Relaxed structures: Pnma Ni2Si(001) on P63/mmc NiSb(10-11)

7 cells of Ni2Si(001) on 5 of NiSb(10-11), with [1-20] along [1-10-1]; the film is strained by −1.2% and −4.6% in the plane and +3.0% along its normal. The learned potential PET-MAD placed the film on the substrate, for up to three pairs of terminations. DFT then relaxed up to 6 Å on each side of the interface, with the rest of the substrate held and the rest of the film rigid, and the same atoms of each slab alone.

The interface (162 Ni, 50 Sb and 56 Si atoms), relaxed in r2SCAN+rVV10:
268
Lattice="-5.8722 -6.1253 0 7.8296 -12.2507 0 0 0 40.32" pbc="T T F"
Sb -0.003 -13.061 6.51
Sb 3.912 -13.061 6.51
Sb -1.961 -6.935 6.51
Sb 1.954 -6.935 6.51
Sb -0.003 -0.81 6.51
Sb 1.956 -15.972 6.967
Ni -1.96 -11.436 6.975
Ni 1.955 -11.436 6.975
Ni 5.87 -11.436 6.975
Sb -0.002 -9.847 6.967
Sb 3.913 -9.847 6.967
Ni -3.917 -5.311 6.975
Ni -0.002 -5.311 6.975
Sb -1.959 -3.722 6.967
Sb 1.956 -3.722 6.967
Ni 1.953 -13.635 8.186
Ni 5.867 -13.635 8.186
Ni -3.92 -7.509 8.186
Ni -0.005 -7.509 8.186
Ni 3.91 -7.509 8.186
Sb -1.959 -11.303 9.413
Sb 1.956 -11.303 9.413
Sb 5.871 -11.303 9.413
Sb -3.916 -5.178 9.413
Sb -0.001 -5.178 9.413
Ni 1.956 -15.76 9.592
Ni -0.002 -9.635 9.592
Ni 3.913 -9.635 9.592
Ni -1.959 -3.51 9.592
Ni 1.956 -3.509 9.592
Sb -0.003 -14.051 9.794
Sb 3.912 -14.051 9.794
Sb -1.96 -7.926 9.794
Sb 1.955 -7.926 9.794
Sb -0.003 -1.801 9.794
Ni 1.956 -17.88 11.032
Ni -0.001 -11.755 11.032
Ni 3.914 -11.755 11.032
Ni -1.959 -5.629 11.032
Ni 1.956 -5.629 11.032
Sb 1.957 -15.567 12.183
Sb 0 -9.442 12.183
Sb 3.915 -9.442 12.183
Sb -1.957 -3.316 12.183
Sb 1.957 -3.316 12.183
Ni 0 -13.879 12.419
Ni 3.915 -13.879 12.419
Ni -1.957 -7.754 12.419
Ni 1.957 -7.754 12.419
Ni 0 -1.629 12.419
Sb -1.957 -12.192 12.654
Sb 1.957 -12.192 12.654
Sb 5.872 -12.192 12.654
Sb -3.915 -6.066 12.654
Sb 0 -6.066 12.654
Ni 3.915 -16.004 13.831
Ni -1.957 -9.878 13.831
Ni 1.957 -9.878 13.831
Ni 5.872 -9.878 13.831
Ni 0 -3.753 13.831
Sb 1.918 -7.528 14.934
Sb 0.029 -13.715 15.035
Sb 4.001 -13.699 15.003
Sb -2.044 -7.554 15.006
Sb 0.05 -1.475 15.072
Ni -0.016 -5.873 15.193
Ni -1.967 -11.997 15.293
Ni 1.968 -11.985 15.261
Ni 5.903 -12.024 15.262
Ni -3.936 -5.875 15.344
Sb 3.937 -10.353 15.377
Sb -0.025 -10.345 15.416
Sb -1.972 -4.177 15.498
Sb 1.958 -4.171 15.514
Sb 1.946 -16.448 15.589
Ni -0.119 -8.058 16.512
Ni 3.842 -8.083 16.49
Ni 2.098 -14.118 16.557
Ni -3.873 -8.066 16.816
Ni -1.806 -1.906 16.773
Sb -0.025 -5.7 17.705
Sb 1.838 -11.943 17.852
Sb 5.944 -11.875 17.893
Sb -1.908 -11.982 17.983
Sb 1.837 -8.522 17.96
Sb -3.908 -5.762 18.068
Ni 1.611 -15.832 18.179
Ni 2.087 -4.165 18.23
Ni -1.922 -4.02 18.174
Sb 3.957 -14.691 18.256
Sb 4.952 -9.165 18.383
Sb -1.722 -8.691 18.39
Sb 0.145 -2.449 18.57
Ni 0.301 -10.268 19.126
Ni -0.07 -13.015 19.236
Ni 1.666 -6.438 19.317
Ni -1.619 -6.028 19.619
Ni 1.9 -17.57 19.724
Ni 2.237 -13.787 19.708
Ni 2.839 -10.261 19.652
Si 0.99 -15.504 20.455
Si 2.648 -4.836 20.527
Si -2.128 -3.971 20.484
Si 6.255 -12.833 20.606
Si 1.432 -11.831 20.599
Si 2.156 -8.257 20.614
Ni 0.259 -4.455 20.581
Ni 3.376 -15.793 20.738
Ni 3.968 -12.351 20.724
Ni -0.303 -7.981 20.668
Si -2.767 -7.629 20.655
Ni 4.519 -8.831 20.835
Ni -5.072 -7.274 20.765
Ni -0.972 -11.415 20.886
Ni -3.209 -5.644 21.64
Ni 5.206 -14.419 21.738
Ni 0.53 -13.58 21.673
Ni 5.807 -10.917 21.711
Ni 1.049 -9.931 21.669
Ni -3.818 -9.194 21.77
Ni 1.519 -6.454 21.783
Si -0.704 -6.097 21.919
Si 2.424 -17.507 22.011
Si 2.969 -13.946 22.027
Si 3.575 -10.501 22.01
Si -1.17 -9.557 22.083
Si 4.193 -6.984 22.124
Si -0.157 -2.671 22.075
Ni 1.55 -15.544 22.817
Ni 2.088 -11.99 22.834
Ni -2.64 -11.13 22.808
Ni 2.698 -8.506 22.837
Ni -2.109 -7.649 22.839
Ni -1.578 -4.193 22.81
Ni 6.851 -12.925 22.859
Ni 3.902 -15.958 23.29
Ni 4.464 -12.46 23.29
Ni 0.274 -8.062 23.306
Ni -4.486 -7.213 23.299
Ni 0.801 -4.585 23.303
Ni -0.259 -11.569 23.362
Ni 5.055 -8.972 23.352
Si 0.651 -13.544 24.036
Si 1.208 -10.016 24.039
Si -3.026 -5.672 24.044
Si 5.372 -14.424 24.088
Si 5.957 -10.936 24.063
Si -3.573 -9.183 24.088
Si 1.769 -6.537 24.067
Ni 2.325 -17.47 24.404
Ni 2.883 -13.967 24.405
Ni 3.438 -10.476 24.404
Ni -1.318 -9.581 24.428
Ni 4.004 -6.962 24.44
Ni -0.777 -6.085 24.382
Ni -0.205 -2.602 24.422
Ni 0.992 -15.401 25.317
Ni 6.316 -12.782 25.334
Ni 1.548 -11.898 25.322
Ni 2.114 -8.404 25.326
Ni -2.645 -7.52 25.321
Ni 2.675 -4.908 25.329
Ni -2.085 -4.041 25.319
Si 3.225 -15.828 25.669
Si 3.783 -12.328 25.672
Si -0.964 -11.447 25.681
Si 4.343 -8.832 25.676
Si -0.408 -7.941 25.668
Si -5.156 -7.079 25.669
Si 0.149 -4.462 25.674
Ni 4.697 -14.286 26.408
Ni -0.057 -13.411 26.408
Ni 5.256 -10.786 26.408
Ni 0.502 -9.911 26.408
Ni 1.061 -6.41 26.408
Ni -3.692 -5.535 26.408
Ni 1.621 -2.91 26.408
Ni 1.761 -17.35 26.928
Ni 2.32 -13.85 26.928
Ni 2.879 -10.35 26.928
Ni -1.875 -9.475 26.928
Ni 3.438 -6.85 26.928
Ni -1.315 -5.975 26.928
Ni -0.756 -2.474 26.928
Si 0.862 -15.397 27.675
Si 6.175 -12.772 27.675
Si 1.421 -11.897 27.675
Si 1.98 -8.397 27.675
Si -2.774 -7.522 27.675
Si 2.539 -4.897 27.675
Si -2.214 -4.022 27.675
Ni 3.372 -15.834 28.016
Ni 3.932 -12.334 28.016
Ni -0.822 -11.459 28.016
Ni 4.491 -8.834 28.016
Ni -0.263 -7.959 28.016
Ni -5.016 -7.084 28.016
Ni 0.297 -4.459 28.016
Ni 5.197 -14.395 28.91
Ni 0.443 -13.52 28.91
Ni 5.756 -10.895 28.91
Ni 1.002 -10.02 28.91
Ni -3.752 -9.145 28.91
Ni 1.562 -6.52 28.91
Ni -3.192 -5.645 28.91
Si 2.388 -17.463 29.256
Si 2.947 -13.963 29.256
Si 3.506 -10.463 29.256
Si -1.248 -9.588 29.256
Si 4.065 -6.963 29.256
Si -0.688 -6.088 29.256
Si -0.129 -2.587 29.256
Ni 1.475 -15.505 30.01
Ni 6.788 -12.88 30.01
Ni 2.034 -12.005 30.01
Ni 2.593 -8.505 30.01
Ni -2.161 -7.63 30.01
Ni 3.152 -5.005 30.01
Ni -1.601 -4.13 30.01
Ni 3.852 -15.94 30.501
Ni 4.411 -12.44 30.501
Ni -0.342 -11.565 30.501
Ni 4.971 -8.94 30.501
Ni 0.217 -8.065 30.501
Ni -4.537 -7.19 30.501
Ni 0.776 -4.565 30.501
Si 5.313 -14.399 31.25
Si 0.56 -13.524 31.25
Si 5.873 -10.899 31.25
Si 1.119 -10.024 31.25
Si -3.635 -9.149 31.25
Si 1.678 -6.524 31.25
Si -3.076 -5.649 31.25
Ni 2.246 -17.448 31.564
Ni 2.805 -13.948 31.564
Ni 3.364 -10.448 31.564
Ni -1.389 -9.573 31.564
Ni 3.924 -6.947 31.564
Ni -0.83 -6.072 31.564
Ni -0.271 -2.572 31.564
Ni 0.914 -15.384 32.492
Ni 6.227 -12.758 32.492
Ni 1.473 -11.883 32.492
Ni 2.032 -8.383 32.492
Ni -2.721 -7.508 32.492
Ni 2.592 -4.883 32.492
Ni -2.162 -4.008 32.492
Si 3.095 -15.796 33.054
Si 3.654 -12.296 33.054
Si -1.099 -11.421 33.054
Si 4.214 -8.795 33.054
Si -0.54 -7.92 33.054
Si 0.019 -4.42 33.054
Si 0.578 -0.92 33.054
Ni 4.629 -14.265 33.46
Ni -0.125 -13.39 33.46
Ni 5.188 -10.765 33.46
Ni 0.435 -9.89 33.46
Ni 0.994 -6.39 33.46
Ni -3.76 -5.515 33.46
Ni 1.553 -2.89 33.46
Ni 1.639 -17.328 33.889
Ni 2.198 -13.828 33.889
Ni 2.757 -10.328 33.889
Ni -1.997 -9.453 33.889
Ni 3.317 -6.827 33.889
Ni -1.437 -5.952 33.889
Ni -0.878 -2.452 33.889

The strained slab of Pnma Ni2Si(001) alone (112 Ni and 56 Si atoms), relaxed in r2SCAN+rVV10:
168
Lattice="-5.8722 -6.1253 0 7.8296 -12.2507 0 0 0 26.88" pbc="T T F"
Si 1.127 -15.43 6.733
Si 6.44 -12.805 6.733
Si 1.687 -11.93 6.733
Si 2.245 -8.43 6.733
Si -2.508 -7.555 6.733
Si 2.805 -4.93 6.733
Si -1.949 -4.054 6.733
Ni 3.461 -15.864 6.978
Ni 4.021 -12.364 6.977
Ni -0.734 -11.489 6.978
Ni 4.579 -8.864 6.979
Ni -0.174 -7.989 6.978
Ni -4.928 -7.114 6.978
Ni 0.384 -4.488 6.979
Ni 5.256 -14.399 7.895
Ni 0.503 -13.524 7.895
Ni 5.816 -10.899 7.895
Ni 1.062 -10.024 7.895
Ni -3.692 -9.149 7.895
Ni 1.621 -6.524 7.895
Ni -3.133 -5.649 7.895
Si 2.41 -17.476 8.117
Si 2.969 -13.975 8.116
Si 3.529 -10.476 8.117
Si -1.225 -9.601 8.117
Si 4.088 -6.975 8.117
Si -0.666 -6.1 8.117
Si -0.107 -2.6 8.117
Ni 1.551 -15.522 9.056
Ni 6.864 -12.897 9.056
Ni 2.11 -12.022 9.056
Ni -2.644 -11.147 9.056
Ni 2.67 -8.522 9.056
Ni -2.084 -7.647 9.056
Ni -1.525 -4.146 9.056
Ni 3.931 -15.964 9.494
Ni 4.489 -12.463 9.493
Ni -0.264 -11.589 9.494
Ni 5.049 -8.963 9.494
Ni 0.295 -8.089 9.494
Ni -4.459 -7.213 9.494
Ni 0.854 -4.588 9.494
Si 5.41 -14.426 10.247
Si 0.657 -13.551 10.247
Si 5.97 -10.926 10.247
Si 1.216 -10.051 10.247
Si -3.538 -9.176 10.247
Si 1.775 -6.551 10.247
Si -2.978 -5.676 10.247
Ni 2.35 -17.477 10.567
Ni 2.909 -13.977 10.567
Ni 3.468 -10.477 10.567
Ni -1.286 -9.602 10.567
Ni 4.027 -6.977 10.567
Ni -0.727 -6.102 10.567
Ni -0.167 -2.601 10.567
Ni 1.032 -15.415 11.517
Ni 6.345 -12.79 11.517
Ni 1.591 -11.915 11.517
Ni 2.15 -8.415 11.517
Ni -2.604 -7.539 11.517
Ni 2.709 -4.914 11.517
Ni -2.044 -4.039 11.517
Si 3.26 -15.837 11.846
Si 3.819 -12.337 11.846
Si -0.935 -11.462 11.846
Si 4.378 -8.837 11.846
Si -0.375 -7.962 11.846
Si -5.129 -7.087 11.846
Si 0.184 -4.462 11.846
Ni 4.728 -14.295 12.595
Ni -0.026 -13.42 12.595
Ni 5.287 -10.795 12.595
Ni 0.534 -9.919 12.595
Ni 1.093 -6.419 12.595
Ni -3.661 -5.544 12.595
Ni 1.652 -2.919 12.595
Ni 1.792 -17.359 13.115
Ni 2.351 -13.859 13.115
Ni 2.911 -10.359 13.115
Ni -1.843 -9.484 13.115
Ni 3.47 -6.859 13.115
Ni -1.284 -5.984 13.115
Ni -0.724 -2.483 13.115
Si 0.893 -15.406 13.862
Si 6.206 -12.781 13.862
Si 1.452 -11.906 13.862
Si 2.012 -8.406 13.862
Si -2.742 -7.531 13.862
Si 2.571 -4.906 13.862
Si -2.183 -4.031 13.862
Ni 3.404 -15.843 14.202
Ni 3.963 -12.343 14.202
Ni -0.79 -11.468 14.202
Ni 4.523 -8.843 14.202
Ni -0.231 -7.968 14.202
Ni -4.985 -7.093 14.202
Ni 0.328 -4.468 14.202
Ni 5.228 -14.404 15.096
Ni 0.475 -13.529 15.096
Ni 5.788 -10.904 15.096
Ni 1.034 -10.029 15.096
Ni -3.72 -9.154 15.096
Ni 1.593 -6.529 15.096
Ni -3.161 -5.654 15.096
Si 2.419 -17.472 15.442
Si 2.978 -13.972 15.442
Si 3.538 -10.472 15.442
Si -1.216 -9.597 15.442
Si 4.097 -6.972 15.442
Si -0.657 -6.097 15.442
Si -0.098 -2.596 15.442
Ni 1.506 -15.514 16.197
Ni 6.819 -12.889 16.197
Ni 2.065 -12.014 16.197
Ni 2.625 -8.514 16.197
Ni -2.129 -7.639 16.197
Ni 3.184 -5.014 16.197
Ni -1.57 -4.139 16.197
Ni 3.884 -15.949 16.687
Ni 4.443 -12.449 16.687
Ni -0.311 -11.574 16.687
Ni 5.002 -8.949 16.687
Ni 0.248 -8.074 16.687
Ni -4.505 -7.199 16.687
Ni 0.808 -4.574 16.687
Si 5.345 -14.408 17.436
Si 0.591 -13.533 17.436
Si 5.904 -10.908 17.436
Si 1.15 -10.033 17.436
Si -3.603 -9.158 17.436
Si 1.71 -6.533 17.436
Si -3.044 -5.658 17.436
Ni 2.278 -17.457 17.751
Ni 2.837 -13.957 17.751
Ni 3.396 -10.457 17.751
Ni -1.358 -9.582 17.751
Ni 3.955 -6.956 17.751
Ni -0.798 -6.081 17.751
Ni -0.239 -2.581 17.751
Ni 0.945 -15.393 18.678
Ni 6.258 -12.768 18.678
Ni 1.505 -11.892 18.678
Ni 2.064 -8.392 18.678
Ni -2.69 -7.517 18.678
Ni 2.623 -4.892 18.678
Ni -2.13 -4.017 18.678
Si 3.127 -15.805 19.241
Si 3.686 -12.305 19.241
Si -1.068 -11.43 19.241
Si 4.245 -8.804 19.241
Si -0.508 -7.929 19.241
Si -5.262 -7.054 19.241
Si 0.051 -4.429 19.241
Ni 4.661 -14.274 19.646
Ni -0.093 -13.399 19.646
Ni 5.22 -10.774 19.646
Ni 0.466 -9.899 19.646
Ni 1.026 -6.399 19.646
Ni -3.728 -5.524 19.646
Ni 1.585 -2.899 19.646
Ni 1.67 -17.337 20.075
Ni 2.23 -13.837 20.075
Ni 2.789 -10.336 20.075
Ni -1.965 -9.462 20.075
Ni 3.348 -6.836 20.075
Ni -1.406 -5.961 20.075
Ni -0.846 -2.461 20.075
